Relaxed structures: Pmmm KAuO2(010) on F-43m ZnTe(100)

2 cells of KAuO2(010) on 2 of ZnTe(100), with [100] along [001]; the film is strained by +4.8% and +0.6% in the plane and −2.3% along its normal. The learned potential PET-MAD placed the film on the substrate, for up to three pairs of terminations. DFT then relaxed up to 6 Å on each side of the interface, with the rest of the substrate held and the rest of the film rigid, and the same atoms of each slab alone.

The interface (14 Au, 14 K, 28 O, 12 Te and 12 Zn atoms), relaxed in r2SCAN+rVV10:
80
Lattice="4.303 4.303 0 -4.303 4.303 0 0 0 56" pbc="T T F"
Zn -0.003 0.005 7.538
Te 0.002 2.439 7.585
Te 0.004 6.177 7.582
Zn -2.15 2.154 9.177
Zn -2.147 6.455 9.175
Te -2.165 4.304 10.712
Te 2.165 4.303 10.712
Zn 0 0 12.237
Zn 0 4.303 12.237
Te 0 2.151 13.758
Te 0 6.455 13.758
Zn -2.151 2.151 15.28
Zn 2.151 2.151 15.28
Te -2.151 4.303 16.801
Te 2.151 4.303 16.801
Zn 0 0 18.322
Zn 0 4.303 18.322
Te -0.007 2.153 19.847
Te -0.001 6.456 19.826
Zn 2.162 2.184 21.346
Zn -2.172 2.22 21.359
Te 2.266 4.342 22.877
Te -2.293 4.352 22.944
Zn -0.007 3.946 23.939
K -0.002 6.865 24.928
O 0.061 4.17 25.959
Au -0.102 2.177 26.387
O 1.916 2.349 26.427
O 2.186 6.368 26.431
Au 2.038 4.359 26.455
O 4.012 4.527 26.768
K -2.165 4.384 27.898
K -0.066 6.58 28.254
O 0.059 4.238 29.72
O -2.09 2.092 29.833
Au -0.07 2.217 29.829
O 1.951 2.35 29.829
Au 2.081 4.373 29.834
O 4.098 4.505 29.934
K -2.223 4.364 31.548
K -0.071 6.515 31.548
Au -0.072 2.212 33.267
O 1.952 2.346 33.268
O 0.054 4.232 33.267
Au 2.079 4.364 33.267
O 4.104 4.497 33.268
O 2.206 6.383 33.267
K -2.223 4.364 34.987
K -0.071 6.515 34.987
Au -0.072 2.212 36.706
O 1.952 2.346 36.707
O 0.054 4.232 36.706
Au 2.079 4.364 36.706
O 4.104 4.497 36.707
O 2.206 6.383 36.706
K -2.223 4.364 38.426
K -0.071 6.515 38.426
Au -0.072 2.212 40.145
O 1.952 2.346 40.147
O 0.054 4.232 40.145
Au 2.079 4.364 40.145
O 4.104 4.497 40.147
O 2.206 6.383 40.145
K -2.223 4.364 41.866
K -0.071 6.515 41.866
Au -0.076 2.212 43.569
O 1.946 2.342 43.575
O 0.053 4.235 43.573
Au 2.076 4.364 43.566
O 4.096 4.494 43.573
O 2.204 6.387 43.571
K -2.228 4.36 45.183
K -0.077 6.51 45.499
Au -0.08 2.205 46.971
O 1.93 2.338 47.032
O 0.052 4.216 47.028
Au 2.071 4.356 47.025
O 4.09 4.498 47.028
O 2.213 6.376 47.025
K -2.228 4.353 48.464

The strained slab of Pmmm KAuO2(010) alone (14 Au, 14 K and 28 O atoms), relaxed in r2SCAN+rVV10:
56
Lattice="4.303 4.303 0 -4.303 4.303 0 0 0 38.4" pbc="T T F"
K -0.086 6.516 7.503
Au -0.087 2.214 8.884
O 1.93 2.358 8.877
O 0.057 4.23 8.877
Au 2.065 4.365 8.913
O 4.072 4.5 8.877
O 2.2 6.373 8.877
K -2.237 4.366 10.411
K -0.083 6.517 10.743
Au -0.081 2.216 12.325
O 1.939 2.346 12.326
O 0.049 4.236 12.326
Au 2.071 4.367 12.331
O 4.092 4.498 12.325
O 2.202 6.389 12.325
K -2.229 4.367 14.043
K -0.077 6.519 14.043
Au -0.078 2.216 15.762
O 1.947 2.35 15.763
O 0.049 4.236 15.762
Au 2.073 4.368 15.762
O 4.098 4.501 15.763
O 2.2 6.387 15.762
K -2.229 4.367 17.482
K -0.077 6.519 17.482
Au -0.078 2.216 19.201
O 1.947 2.35 19.202
O 0.049 4.236 19.201
Au 2.073 4.368 19.201
O 4.098 4.501 19.202
O 2.2 6.387 19.201
K -2.229 4.367 20.921
K -0.077 6.519 20.921
Au -0.078 2.216 22.64
O 1.947 2.35 22.642
O 0.049 4.236 22.64
Au 2.073 4.368 22.64
O 4.098 4.501 22.642
O 2.2 6.387 22.64
K -2.229 4.367 24.361
K -0.077 6.519 24.361
Au -0.082 2.216 26.064
O 1.94 2.346 26.07
O 0.047 4.239 26.068
Au 2.07 4.367 26.061
O 4.09 4.498 26.068
O 2.198 6.391 26.066
K -2.234 4.364 27.678
K -0.083 6.514 27.994
Au -0.085 2.209 29.466
O 1.924 2.342 29.527
O 0.046 4.22 29.523
Au 2.065 4.36 29.52
O 4.084 4.502 29.523
O 2.207 6.38 29.52
K -2.233 4.357 30.959

The interface (14 Au, 14 K, 28 O, 12 Te and 12 Zn atoms), relaxed in r2SCAN+rVV10:
80
Lattice="4.303 4.303 0 -4.303 4.303 0 0 0 57.6" pbc="T T F"
Te 0.006 6.438 6.691
Zn -1.569 6.461 8.617
Zn 1.576 6.464 8.623
Te -2.152 4.312 10.013
Te 2.153 4.307 10.011
Zn 0.001 4.281 11.549
Zn 0 0.021 11.552
Te 0 2.151 13.063
Te 0 6.455 13.063
Zn -2.151 2.151 14.585
Zn 2.151 2.151 14.585
Te -2.151 4.303 16.106
Te 2.151 4.303 16.106
Zn 0 0 17.627
Zn 0 4.303 17.627
Te 0 2.151 19.149
Te 0 6.455 19.149
Zn 2.129 6.43 20.671
Zn -2.13 6.473 20.671
Te -2.155 4.3 22.184
Te 2.145 4.299 22.243
Zn 0.032 0.607 23.607
Zn -0.044 3.676 23.611
Te 0.001 2.137 25.579
K 2.081 4.35 27.432
Au -2.225 4.343 28.819
O -0.21 4.485 28.817
O -2.081 6.357 28.827
O 1.933 6.631 28.826
O 0.063 8.502 28.815
Au -0.074 6.494 28.852
K -0.078 2.188 30.328
K 2.084 4.327 30.663
Au -2.224 4.324 32.262
O -0.204 4.454 32.263
O -2.094 6.344 32.265
Au -0.073 6.475 32.267
O 1.949 6.607 32.264
O 0.059 8.496 32.264
K -0.074 2.169 33.97
K 2.078 4.321 33.97
Au -2.227 4.321 35.689
O -0.202 4.455 35.69
O -2.1 6.341 35.689
Au -0.075 6.473 35.689
O 1.95 6.606 35.69
O 0.052 8.492 35.689
K -0.074 2.169 37.409
K 2.078 4.321 37.409
Au -2.227 4.321 39.128
O -0.202 4.455 39.129
O -2.1 6.341 39.128
Au -0.075 6.473 39.128
O 1.95 6.606 39.129
O 0.052 8.492 39.128
K -0.074 2.169 40.849
K 2.078 4.321 40.849
Au -2.227 4.321 42.568
O -0.202 4.455 42.569
O -2.1 6.341 42.567
Au -0.075 6.473 42.568
O 1.95 6.606 42.569
O 0.052 8.492 42.567
K -0.074 2.169 44.288
K 2.078 4.321 44.288
Au -2.23 4.321 45.991
O -0.208 4.45 45.998
O -2.101 6.344 45.995
Au -0.078 6.472 45.988
O 1.942 6.603 45.995
O 0.05 8.495 45.993
K -0.079 2.165 47.605
K 2.072 4.316 47.921
Au -2.233 4.314 49.393
O -2.102 6.325 49.45
Au -0.083 6.465 49.447
O 0.059 8.485 49.448
O -0.224 4.447 49.454
O 1.936 6.607 49.45
K -0.079 2.159 50.886
